Relaxed point defects in SnMo26 (Im-3m)

Each is one defect in a periodic cell, named by the atoms that it adds and removes. Nearby atoms may have rearranged, and its site needn't be the most stable one. Unless it was free, the lattice is the bulk crystal's, which may come from another functional.

Mo in place of one Sn atom (Mo53Sn), relaxed in r2SCAN:
54
Lattice="0 0 -9.4528 0 9.4528 0 9.4528 0 0" pbc="T T T"
Mo 4.726 1.577 -7.876
Mo 1.577 4.726 -7.876
Mo 4.726 4.726 -7.881
Mo 7.876 4.726 -7.876
Mo 4.726 7.876 -7.876
Mo 1.615 1.615 -7.838
Mo 7.838 1.615 -7.838
Mo 1.615 7.838 -7.838
Mo 7.838 7.838 -7.838
Mo 0 0 -6.305
Mo 3.159 0 -6.294
Mo 6.294 0 -6.294
Mo 0 3.159 -6.294
Mo 3.155 3.155 -6.298
Mo 6.298 3.155 -6.298
Mo 0 6.294 -6.294
Mo 3.155 6.298 -6.298
Mo 6.298 6.298 -6.298
Mo 1.577 1.577 -4.726
Mo 4.726 1.571 -4.726
Mo 7.876 1.577 -4.726
Mo 1.571 4.726 -4.726
Mo 4.726 4.726 -4.726
Mo 7.881 4.726 -4.726
Mo 1.577 7.876 -4.726
Mo 4.726 7.881 -4.726
Mo 7.876 7.876 -4.726
Mo 3.159 0 -3.159
Mo 6.294 0 -3.159
Mo 0 3.159 -3.159
Mo 3.155 3.155 -3.155
Mo 6.298 3.155 -3.155
Mo 0 6.294 -3.159
Mo 3.155 6.298 -3.155
Mo 6.298 6.298 -3.155
Mo 0 0 -3.148
Mo 1.615 1.615 -1.615
Mo 4.726 1.577 -1.577
Mo 7.838 1.615 -1.615
Mo 1.577 4.726 -1.577
Mo 4.726 4.726 -1.571
Mo 7.876 4.726 -1.577
Mo 1.615 7.838 -1.615
Mo 7.838 7.838 -1.615
Mo 4.726 7.876 -1.577
Sn 0 0 0
Mo 3.148 0 0
Mo 6.305 0 0
Mo 0 3.148 0
Mo 3.159 3.159 0
Mo 6.294 3.159 0
Mo 0 6.305 0
Mo 3.159 6.294 0
Mo 6.294 6.294 0

One Sn vacancy (Mo52Sn), relaxed in r2SCAN:
53
Lattice="0 0 -9.4528 0 9.4528 0 9.4528 0 0" pbc="T T T"
Mo 3.155 3.155 -9.438
Mo 6.313 6.313 -9.445
Sn 9.294 9.294 -9.294
Mo 1.597 1.597 -7.861
Mo 4.725 1.578 -7.877
Mo 1.578 4.725 -7.877
Mo 4.736 4.736 -7.892
Mo 7.881 4.786 -7.881
Mo 4.786 7.881 -7.881
Mo 7.825 1.646 -7.825
Mo 1.646 7.825 -7.825
Mo 0.004 0.004 -6.294
Mo 3.17 0.004 -6.297
Mo 0.004 3.17 -6.297
Mo 3.153 3.153 -6.301
Mo 6.294 3.162 -6.294
Mo 3.162 6.294 -6.294
Mo 6.314 6.314 -6.314
Mo 9.445 6.313 -6.313
Mo 6.313 9.445 -6.313
Mo 7.881 7.881 -4.786
Mo 1.57 1.57 -4.735
Mo 4.728 1.578 -4.728
Mo 7.877 1.578 -4.725
Mo 1.578 4.728 -4.728
Mo 4.739 4.739 -4.739
Mo 7.892 4.736 -4.736
Mo 1.578 7.877 -4.725
Mo 4.736 7.892 -4.736
Mo 6.297 0.004 -3.17
Mo 6.301 3.153 -3.153
Mo 9.438 3.155 -3.155
Mo 0.004 6.297 -3.17
Mo 3.153 6.301 -3.153
Mo 6.294 6.294 -3.162
Mo 3.155 9.438 -3.155
Mo 0.001 0.001 -3.132
Mo 3.143 3.143 -3.143
Mo 1.589 1.589 -1.589
Mo 4.735 1.57 -1.57
Mo 7.861 1.597 -1.597
Mo 1.57 4.735 -1.57
Mo 4.728 4.728 -1.578
Mo 7.877 4.725 -1.578
Mo 7.825 7.825 -1.646
Mo 1.597 7.861 -1.597
Mo 4.725 7.877 -1.578
Mo 3.132 0.001 -0.001
Mo 6.294 0.004 -0.004
Mo 0.001 3.132 -0.001
Mo 6.297 3.17 -0.004
Mo 0.004 6.294 -0.004
Mo 3.17 6.297 -0.004
